Relaxed surfaces of Ta3Al2Si4 (Fddd)

Miller indices refer to the conventional cell with roughly a = 8.4 Å, b = 14.6 Å, c = 8.8 Å. A slab's termination, or an adsorbate's site, needn't be the most stable one. Unless it was free, the lattice is the bulk crystal's, which may come from another functional.

A (131) slab (12 Al, 24 Si and 18 Ta atoms), relaxed in r2SCAN:
54
Lattice="6.0591 0 0 -2.6122 11.6783 0 0 0 26.0621" pbc="T T F"
Al -1.211 11.492 7.605
Si 4.42 3.553 7.771
Si 1.658 7.55 7.798
Al 0.874 3.816 8.246
Si 4.036 7.721 8.492
Si 1.165 11.594 8.459
Ta -0.313 1.5 8.805
Ta 2.915 5.388 8.764
Ta 0.007 9.273 8.839
Ta 3.092 10.069 9.51
Ta 2.75 2.235 9.605
Ta -0.08 6.173 9.569
Si 4.864 3.793 10.126
Si -0.911 11.58 10.107
Al 1.986 7.729 10.213
Si 1.826 4.546 10.949
Al 4.689 0.65 10.996
Si -1.105 8.464 11.006
Si 0.657 2.268 11.231
Al 3.885 6.142 11.218
Si 0.944 10.032 11.237
Si 3.663 2.996 12.189
Si 0.767 6.904 12.222
Al -2.135 10.776 12.179
Ta 2.594 0.613 12.564
Ta -0.27 4.524 12.561
Ta 2.896 8.407 12.635
Ta 2.746 5.324 13.427
Ta 5.66 1.44 13.498
Ta -0.148 9.207 13.501
Si -1.184 6.827 13.84
Al 1.717 2.955 13.883
Si 1.979 10.735 13.873
Si 4.698 3.698 14.825
Al 1.757 7.589 14.844
Si -1.074 11.463 14.831
Al 3.565 1.403 15.066
Si 0.688 5.267 15.056
Si 3.816 9.185 15.113
Al 3.656 6.002 15.849
Si 0.778 9.937 15.936
Si 0.494 2.15 15.955
Ta -0.337 7.557 16.493
Ta 2.891 11.496 16.457
Ta 2.549 3.662 16.552
Ta -0.425 4.458 17.223
Ta 2.508 0.553 17.257
Ta 2.727 8.343 17.298
Si 4.477 2.137 17.603
Si 1.606 6.01 17.57
Al -1.292 9.915 17.816
Si 3.984 6.181 18.264
Si 1.221 10.178 18.291
Al 0.793 2.239 18.457

A (001) slab (12 Al, 24 Si and 18 Ta atoms), relaxed in r2SCAN:
54
Lattice="8.3698 0 0 -4.1849 7.3452 0 0 0 25.8595" pbc="T T F"
Al 2.851 0.113 7.24
Al 1.334 7.232 7.24
Si 1.3 2.3 7.417
Si -1.32 2.456 7.44
Si 5.505 4.89 7.44
Si 2.885 5.046 7.417
Ta 4.154 2.557 7.497
Ta 0.031 4.788 7.497
Ta 0 0 7.676
Si 3.432 1.211 9.597
Ta 6.259 1.176 9.556
Ta 2.092 3.673 9.587
Si 0.752 6.134 9.597
Ta -2.074 6.17 9.556
Si 0.735 1.276 9.701
Al -0.754 3.65 9.671
Al 4.939 3.696 9.671
Si 3.45 6.069 9.701
Ta 4.185 0 11.847
Al 7.025 0.036 11.815
Si 5.542 2.414 11.832
Si 2.842 2.46 11.809
Si -1.357 4.931 11.832
Si 1.343 4.886 11.809
Al -2.841 7.309 11.815
Ta 0.011 2.471 11.886
Ta 4.174 4.874 11.886
Ta 2.081 1.202 13.973
Si 4.921 1.259 14.028
Al 3.437 3.637 14.044
Ta -2.092 3.673 14.013
Al 0.748 3.708 14.044
Si -0.736 6.086 14.028
Ta 2.104 6.144 13.973
Si 7.62 1.213 14.05
Si -3.436 6.132 14.05
Al 2.847 0.023 16.189
Si 1.357 2.396 16.159
Si 2.827 4.949 16.159
Al 1.338 7.322 16.189
Ta 0 0 16.273
Si -1.34 2.461 16.262
Ta 4.203 2.497 16.304
Ta -0.018 4.848 16.304
Si 5.525 4.884 16.262
Ta 2.092 3.673 18.183
Ta 6.308 1.116 18.362
Si 3.413 1.217 18.419
Si 0.792 1.373 18.442
Si 3.393 5.972 18.442
Si 0.772 6.128 18.419
Ta -2.123 6.23 18.362
Al -0.758 3.56 18.619
Al 4.943 3.785 18.619

A (331) slab (20 Al, 40 Si and 30 Ta atoms), relaxed in r2SCAN:
90
Lattice="8.4537 0 0 2.0717 13.6388 0 0 0 24.921" pbc="T T F"
Al 5.511 3.127 7.233
Si 2.806 3.146 7.537
Si 3.764 7.699 7.541
Al 7.19 12.147 7.529
Al 0.96 0.798 7.65
Ta 6.529 7.754 7.637
Si 9.287 7.816 7.593
Si 9.984 12.285 7.569
Ta 8.337 3.122 7.722
Ta 4.271 12.185 7.798
Si 3.755 0.708 7.86
Al 1.421 5.299 7.891
Ta 6.553 0.835 8.055
Si 6.945 5.242 8.07
Si 5.013 9.741 8.136
Si 8.035 9.801 8.142
Ta 4.255 5.265 8.194
Ta 2.346 9.827 8.201
Si 7.963 7.027 9.743
Si 1.553 2.459 9.76
Ta 4.338 2.464 9.782
Ta 2.273 6.959 9.771
Al 5.899 11.542 9.849
Al 5.082 7.031 9.893
Ta 8.664 11.548 9.92
Si 7.089 2.475 9.957
Si 2.928 11.528 10.016
Al 8.048 0.103 10.196
Ta 2.381 0.011 10.254
Si 5.164 0.057 10.377
Si 5.773 4.601 10.373
Ta 8.598 4.575 10.372
Si 3.722 9.144 10.379
Ta 6.535 9.103 10.435
Si 2.906 4.525 10.461
Al 9.357 9.08 10.485
Al 2.932 1.774 12.148
Si 5.806 1.823 12.141
Ta 8.584 1.816 12.127
Al 3.751 6.351 12.135
Ta 6.575 6.384 12.163
Si 9.355 6.353 12.199
Ta 4.387 10.885 12.228
Si 10.057 10.892 12.218
Si 7.176 10.903 12.253
Si 1.587 3.926 12.722
Si 2.958 13.026 12.703
Si 5.839 13.015 12.668
Ta 8.628 13.033 12.693
Ta 4.368 3.895 12.758
Al 7.192 3.929 12.786
Ta 2.359 8.463 12.795
Si 5.136 8.456 12.78
Al 8.011 8.505 12.773
Al 1.586 1.2 14.436
Si 7.221 1.135 14.542
Ta 4.408 1.176 14.486
Ta 2.344 5.704 14.549
Si 5.17 5.678 14.548
Si 8.037 5.754 14.46
Si 5.778 10.222 14.544
Al 2.895 10.176 14.725
Ta 8.562 10.268 14.667
Si 10.087 12.39 14.905
Al 5.861 3.248 15.028
Si 3.854 7.805 14.964
Ta 4.351 12.37 15.001
Ta 6.605 7.816 15.139
Al 7.116 12.377 15.072
Si 2.979 3.252 15.178
Ta 8.67 3.32 15.15
Si 9.39 7.82 15.161
Ta 0.143 0.453 16.72
Ta 6.687 5.015 16.727
Si 2.907 0.478 16.779
Si 5.929 0.539 16.785
Si 3.997 5.037 16.851
Ta 4.39 9.445 16.866
Al 1.068 4.981 17.03
Si 7.187 9.571 17.061
Ta 8.743 11.733 17.124
Ta 2.606 7.157 17.2
Si 1.656 2.464 17.328
Ta 4.413 2.525 17.284
Al 1.529 9.481 17.271
Si 7.179 2.58 17.38
Si 8.137 7.134 17.384
Si 3.03 11.633 17.352
Al 5.825 11.771 17.392
Al 5.432 7.152 17.688

A (110) slab (12 Al, 24 Si and 18 Ta atoms), relaxed in r2SCAN:
54
Lattice="8.4537 0 0 0 8.7634 0 0 0 24.6899" pbc="T T F"
Al 2.876 0.171 7.427
Al 7.103 6.402 7.427
Si 1.497 6.699 7.479
Si 5.724 8.637 7.479
Ta 4.188 6.586 7.643
Ta 8.415 8.75 7.643
Si 0.793 2.252 8.614
Si 5.02 4.32 8.614
Si 3.735 2.219 8.725
Si 7.962 4.354 8.725
Ta 6.519 2.127 8.769
Ta 2.293 4.446 8.769
Al 1.588 0.022 9.855
Ta 0.174 6.587 9.875
Al 5.815 6.55 9.855
Ta 4.4 8.749 9.875
Si 2.929 6.581 10.011
Si 7.156 8.755 10.011
Si 7.944 2.184 11.048
Si 3.718 4.389 11.048
Ta 2.252 2.209 11.122
Ta 6.479 4.363 11.122
Al 5.058 2.174 11.175
Al 0.831 4.399 11.175
Ta 0.167 0.001 12.345
Si 1.604 6.574 12.345
Ta 4.394 6.571 12.345
Si 7.184 6.574 12.344
Si 2.957 8.762 12.344
Si 5.831 8.762 12.345
Al 3.73 2.174 13.515
Al 7.957 4.399 13.515
Si 0.843 2.184 13.642
Ta 6.535 2.209 13.568
Ta 2.308 4.363 13.568
Si 5.07 4.389 13.642
Si 5.858 6.581 14.679
Si 1.632 8.755 14.679
Al 7.199 0.022 14.835
Ta 0.16 6.587 14.815
Al 2.973 6.55 14.835
Ta 4.387 8.749 14.815
Ta 2.268 2.127 15.921
Ta 6.495 4.446 15.921
Si 5.053 2.219 15.965
Si 0.826 4.354 15.965
Si 7.995 2.252 16.076
Si 3.768 4.32 16.076
Ta 4.599 6.586 17.047
Ta 0.372 8.75 17.047
Si 7.291 6.699 17.21
Si 3.064 8.637 17.21
Al 5.911 0.171 17.263
Al 1.684 6.402 17.263

A (031) slab (20 Al, 40 Si and 30 Ta atoms), relaxed in r2SCAN:
90
Lattice="8.3698 0 0 0 15.0581 0 0 0 23.4838" pbc="T T F"
Al 4.517 0.63 7.387
Si 2.65 2.458 7.383
Al 2.947 7.408 7.395
Al 5.945 8.159 7.387
Si 7.812 9.987 7.383
Al 7.516 14.937 7.395
Ta 0.054 2.403 7.536
Si 5.835 2.814 7.474
Ta 2.051 4.918 7.535
Si 4.681 5.069 7.503
Ta 2.039 9.932 7.536
Si 4.627 10.343 7.474
Ta 0.042 12.447 7.535
Si 5.781 12.598 7.503
Si 7.829 4.943 7.556
Ta 0.186 7.463 7.607
Si 2.633 12.472 7.556
Ta 1.907 14.992 7.607
Ta 6.259 6.192 9.396
Ta 4.203 13.721 9.396
Si 0.682 1.086 9.633
Si 3.312 1.108 9.641
Ta 6.201 1.11 9.575
Al 1.357 3.585 9.618
Ta 4.214 3.552 9.601
Si 3.446 6.108 9.584
Si 1.411 8.616 9.633
Ta 4.262 8.639 9.575
Si 7.151 8.637 9.641
Al 0.736 11.114 9.618
Ta 6.249 11.081 9.601
Si 7.016 13.637 9.584
Al 7.049 3.634 9.656
Si 0.801 6.095 9.655
Al 3.413 11.163 9.656
Si 1.291 13.624 9.655
Ta 2.051 2.27 11.729
Si 2.904 4.771 11.709
Si 5.564 4.787 11.676
Ta 2.124 7.287 11.742
Al 4.93 7.287 11.742
Al 7.603 7.287 11.742
Ta 0.042 9.799 11.729
Si 4.899 12.316 11.676
Si 7.558 12.3 11.709
Al 2.859 14.816 11.742
Al 5.533 14.816 11.742
Ta 8.338 14.816 11.742
Si 4.899 2.258 11.807
Si 7.558 2.274 11.775
Ta 0.042 4.775 11.755
Si 2.904 9.803 11.775
Si 5.564 9.787 11.807
Ta 2.051 12.304 11.755
Si 1.291 0.95 13.829
Al 3.413 3.411 13.828
Si 7.151 5.936 13.843
Si 0.801 8.479 13.829
Al 7.049 10.94 13.828
Si 3.312 13.466 13.843
Si 7.016 0.936 13.9
Al 0.736 3.459 13.866
Ta 6.249 3.492 13.883
Ta 4.262 5.934 13.908
Si 1.411 5.958 13.85
Si 3.446 8.465 13.9
Al 1.357 10.988 13.866
Ta 4.214 11.021 13.883
Si 0.682 13.487 13.85
Ta 6.201 13.463 13.908
Ta 4.203 0.852 14.087
Ta 6.259 8.382 14.087
Ta 0.042 2.127 15.949
Si 2.633 2.102 15.928
Ta 2.039 4.642 15.948
Ta 0.186 7.11 15.877
Si 7.829 9.631 15.928
Ta 2.051 9.656 15.949
Ta 0.054 12.171 15.948
Ta 1.907 14.639 15.877
Si 5.781 1.976 15.981
Si 4.627 4.231 16.01
Si 4.681 9.505 15.981
Si 5.835 11.76 16.01
Si 7.812 4.586 16.101
Al 5.945 6.415 16.097
Al 2.947 7.166 16.089
Si 2.65 12.115 16.101
Al 4.517 13.944 16.097
Al 7.516 14.695 16.089
